Relaxed structures from a DFT study of interstitial Cl in amorphous InGaZnO4 of low density (4.75 g/cm³)

They can include metastable forms and reference structures, such as a clean host or a free molecule. Learned potentials proposed many of the starting structures, and made any amorphous part.

A periodic cell (ClGa24In24O96Zn24, charge -1), relaxed in r2SCAN:
169
Lattice="13.6523 0 0 0 13.6523 0 0 0 13.6523" pbc="T T T"
Zn 7.874 5.083 0.223
In 10.977 9.618 0.233
O 6.131 0.521 0.291
In 12.803 12.796 0.307
O 1.692 6.553 0.63
O 12.691 10.712 0.618
O 9.756 5.042 0.686
O 11.432 7.698 0.688
In 1.989 1.901 0.79
O 8.799 9.575 0.827
O 7.528 6.964 1.104
Zn 9.418 13.439 1.088
O 6.702 3.909 1.2
O 2.056 3.968 1.248
Ga 0.566 5.173 1.185
In 5.331 7.686 1.222
Ga 7.429 10.768 1.318
O 4.13 2.045 1.473
O 3.52 8.751 1.526
Cl 12.862 2.715 1.61
O 11.269 13.434 1.553
Zn 4.962 0.19 1.783
Ga 2.017 7.749 1.956
O 0.434 8.609 2.134
O 3.739 12.447 2.129
O 8.314 12.071 2.169
O 6.1 9.911 2.294
Ga 13.586 10.409 2.299
Ga 9.81 4.929 2.496
O 13.587 12.365 2.47
O 8.997 0.996 2.576
In 4.008 10.451 2.591
O 13.365 5.796 2.699
In 12.268 7.626 2.664
O 1.746 1.327 2.829
Zn 10.742 1.736 2.762
Zn 8.381 7.203 2.773
Ga 6.478 4.348 2.939
O 1.814 10.713 3.022
In 1.894 12.934 2.986
In 3.336 3.238 3.098
O 10.365 6.626 3.107
O 6.194 0.333 3.297
O 5.545 7.442 3.289
O 12.082 9.798 3.301
O 10.371 3.514 3.389
O 4.729 4.837 3.381
O 8.038 5.282 3.399
Zn 11.963 12.962 3.38
Ga 7.929 13.408 3.374
O 2.423 6.723 3.491
Zn 6.676 9.001 3.891
In 0.228 2.306 4.027
O 12.06 1.175 4.112
Ga 4.166 6.52 4.082
O 6.855 3.165 4.34
O 1.781 3.752 4.267
O 8.384 8.136 4.398
Ga 5.901 1.618 4.515
In 0.796 5.577 4.498
O 4.104 2.013 4.692
O 3.784 10.061 4.737
Ga 2.059 10.697 4.881
Zn 11.16 3.853 5.068
O 12.26 7.494 5.068
Zn 12.464 9.631 5.141
O 2.085 12.57 5.081
O 8.155 12.866 5.114
O 13.069 4.026 5.154
In 10.206 7.101 5.186
O 11.418 12.433 5.228
In 7.926 4.596 5.548
O 6.34 9.448 5.729
O 0.732 9.902 5.743
O 4.05 7.207 5.792
Ga 9.709 12.218 5.848
O 9.93 5.125 5.928
O 0.288 1.194 6.007
Ga 4.586 9.006 6.058
O 5.901 0.938 6.241
In 11.829 0.681 6.255
Zn 7.496 7.836 6.253
O 0.942 6.279 6.431
Ga 4.204 1.769 6.542
Ga 1.514 13.542 6.544
O 11.349 2.656 6.65
O 6.893 6.039 6.649
Zn 13.347 3.169 6.844
O 9.394 10.747 6.842
O 9.388 7.889 6.891
In 7.555 0.116 7.117
O 9.707 0.096 7.051
In 13 7.442 7.141
O 12.125 9.46 7.055
O 8.196 3.311 7.178
Zn 7.542 10.23 7.225
O 2.817 0.953 7.367
O 4.976 3.194 7.388
In 2.552 7.308 7.429
Zn 10.031 3.626 7.709
O 3.828 9.025 7.724
In 0.418 10.309 7.808
O 0.863 12.37 7.786
O 6.902 11.961 7.876
Ga 6.669 3.017 8.143
O 6.892 8.621 8.21
O 0.903 8.352 8.253
In 10.851 10.527 8.38
O 0.477 3.058 8.521
O 11.571 6.598 8.489
Ga 9.916 7.447 8.533
O 12.169 0.646 8.574
O 2.857 5.688 8.643
Zn 4.191 4.376 8.71
In 6.748 6.494 8.703
Zn 10.272 0.142 8.886
O 7.19 1.394 8.851
Zn 1.923 1.711 8.962
Zn 1.346 4.696 9.193
Zn 5.133 8.974 9.217
O 11.092 3.764 9.286
O 6.209 4.43 9.325
O 12.726 10.947 9.301
O 8.744 6.327 9.436
Zn 12.482 2.405 9.588
O 10.11 8.963 9.553
O 9.957 11.969 9.611
In 13.31 12.857 9.63
O 3.039 3.111 9.714
In 6.642 11.715 9.849
Ga 11.709 5.367 9.905
O 5.399 7.196 10.11
O 1.177 0.428 10.241
O 13.485 5.273 10.327
O 5.065 10.488 10.415
O 9.912 0.907 10.591
In 7.954 1.308 10.828
Ga 9.336 9.647 11.059
O 7.737 10.439 11.062
O 6.676 13.32 11.14
Zn 6.407 4.171 11.23
Ga 9.018 6.311 11.256
O 13.367 2.604 11.423
Ga 3.14 3.255 11.513
O 10.76 5.809 11.464
In 10.391 12.664 11.562
O 12.444 13.08 11.81
Ga 0.751 1.115 11.882
Ga 0.18 4.361 11.9
Zn 5.549 6.854 11.928
O 2.011 4.637 11.999
O 7.467 5.678 12.036
Zn 5.982 10.1 12.04
O 7.295 2.712 12.116
O 9.075 8.017 12.051
O 10.486 10.584 12.149
O 4.755 3.704 12.216
O 2.452 1.828 12.404
Ga 7.01 12.962 12.916
O 8.859 13.21 12.948
O 6.216 8.494 13.039
O 13.043 5.058 13.394
Zn 11.286 5.95 13.418
Zn 3.035 5.417 13.491
O 4.719 6.254 13.518
Ga 7.997 8.23 13.508
O 6.434 11.342 13.525
O 0.757 0.37 13.588
In 5.741 2.516 13.644

A periodic cell (ClGa24In24O96Zn24, charge -1), relaxed in HSE06:
169
Lattice="13.6523 0 0 0 13.6523 0 0 0 13.6523" pbc="T T T"
Zn 7.876 5.087 0.228
In 10.982 9.615 0.206
O 6.103 0.524 0.28
In 12.805 12.793 0.293
O 1.679 6.557 0.63
O 12.674 10.718 0.615
O 9.758 5.05 0.695
O 11.434 7.712 0.683
In 1.981 1.905 0.806
O 8.797 9.578 0.828
O 7.522 6.971 1.097
Zn 9.431 13.429 1.102
O 6.702 3.902 1.203
O 2.048 3.965 1.248
Ga 0.566 5.171 1.194
In 5.32 7.693 1.209
Ga 7.429 10.771 1.321
O 4.123 2.054 1.482
O 3.519 8.759 1.529
O 11.287 13.434 1.538
Cl 12.882 2.727 1.617
Zn 4.956 0.196 1.796
Ga 2.014 7.755 1.949
O 0.433 8.613 2.115
O 3.734 12.441 2.14
O 8.308 12.072 2.175
O 6.096 9.936 2.304
Ga 13.582 10.406 2.288
Ga 9.822 4.937 2.501
O 13.595 12.351 2.462
O 9.016 0.978 2.599
In 4.003 10.453 2.596
O 13.377 5.816 2.708
In 12.271 7.636 2.655
O 1.734 1.304 2.825
Zn 10.746 1.748 2.768
Zn 8.384 7.191 2.768
Ga 6.489 4.345 2.942
O 1.814 10.708 3.029
In 1.891 12.921 2.985
In 3.352 3.248 3.095
O 10.374 6.635 3.104
O 6.21 0.355 3.296
O 5.536 7.451 3.263
O 12.099 9.783 3.304
O 10.406 3.53 3.382
O 4.742 4.838 3.381
O 8.049 5.273 3.395
Zn 11.975 12.971 3.369
Ga 7.933 13.401 3.385
O 2.43 6.715 3.471
Zn 6.668 9.008 3.894
In 0.238 2.3 4.018
O 12.078 1.178 4.104
Ga 4.169 6.525 4.066
O 1.787 3.743 4.24
O 6.861 3.178 4.353
O 8.373 8.126 4.393
Ga 5.912 1.629 4.519
In 0.814 5.562 4.489
O 4.12 2.03 4.692
O 3.785 10.069 4.737
Ga 2.062 10.703 4.882
Zn 11.185 3.868 5.07
O 12.231 7.51 5.09
Zn 12.492 9.614 5.148
O 2.079 12.571 5.077
O 8.153 12.857 5.123
O 13.098 4.01 5.155
In 10.193 7.108 5.178
O 11.397 12.466 5.232
In 7.932 4.602 5.557
O 6.333 9.441 5.734
O 4.042 7.212 5.771
O 0.744 9.919 5.76
O 9.929 5.132 5.897
Ga 9.703 12.225 5.872
O 0.284 1.177 6.008
Ga 4.579 9.004 6.053
In 11.825 0.683 6.24
O 5.904 0.932 6.234
Zn 7.488 7.832 6.255
O 0.934 6.318 6.39
Ga 4.209 1.759 6.536
Ga 1.514 13.53 6.548
O 11.356 2.647 6.643
O 6.895 6.031 6.656
Zn 13.364 3.127 6.839
O 9.383 7.877 6.887
O 9.404 10.762 6.875
In 7.538 0.101 7.123
O 9.68 0.104 7.063
In 12.996 7.45 7.141
O 12.14 9.468 7.072
O 8.196 3.334 7.189
Zn 7.542 10.234 7.242
O 2.819 0.948 7.357
O 4.977 3.176 7.39
In 2.544 7.299 7.412
Zn 10.039 3.603 7.712
O 3.816 9.005 7.713
In 0.432 10.303 7.82
O 0.885 12.358 7.798
O 6.89 11.963 7.901
Ga 6.668 3.022 8.14
O 0.906 8.346 8.241
O 6.879 8.613 8.206
In 10.875 10.519 8.398
O 0.491 3.05 8.524
O 11.573 6.61 8.493
Ga 9.916 7.454 8.529
O 12.177 0.635 8.579
O 2.844 5.669 8.601
Zn 4.186 4.361 8.708
In 6.752 6.495 8.702
O 7.183 1.397 8.839
Zn 10.285 0.124 8.89
Zn 1.94 1.702 8.971
Zn 1.347 4.691 9.211
Zn 5.111 8.958 9.218
O 11.105 3.771 9.285
O 6.208 4.43 9.322
O 12.754 10.946 9.305
O 8.739 6.344 9.435
Zn 12.497 2.41 9.592
O 10.1 8.967 9.551
O 10.007 11.959 9.622
In 13.314 12.852 9.637
O 3.05 3.102 9.734
Ga 11.707 5.376 9.907
In 6.573 11.722 9.857
O 5.398 7.18 10.1
O 1.173 0.419 10.254
O 13.478 5.267 10.338
O 5.033 10.477 10.424
O 9.877 0.887 10.59
In 7.932 1.299 10.809
Ga 9.308 9.655 11.046
O 7.71 10.442 11.02
O 6.668 13.315 11.142
Zn 6.412 4.158 11.228
Ga 9.009 6.323 11.251
O 13.383 2.602 11.433
Ga 3.149 3.248 11.529
O 10.749 5.822 11.456
In 10.376 12.664 11.568
O 12.418 13.053 11.819
Ga 0.773 1.122 11.889
Ga 0.18 4.359 11.909
Zn 5.563 6.872 11.926
O 2.013 4.631 11.987
O 7.471 5.67 12.032
O 9.044 8.026 12.04
Zn 5.976 10.114 12.049
O 7.286 2.687 12.104
O 4.763 3.692 12.227
O 10.447 10.579 12.151
O 2.459 1.83 12.428
Ga 7.009 12.975 12.921
O 6.214 8.504 13.046
O 8.855 13.202 12.96
O 13.046 5.053 13.401
Zn 11.288 5.952 13.412
Zn 3.017 5.448 13.466
O 4.702 6.28 13.508
Ga 7.993 8.239 13.513
O 6.449 11.35 13.524
O 0.748 0.38 13.588
In 5.745 2.515 13.649
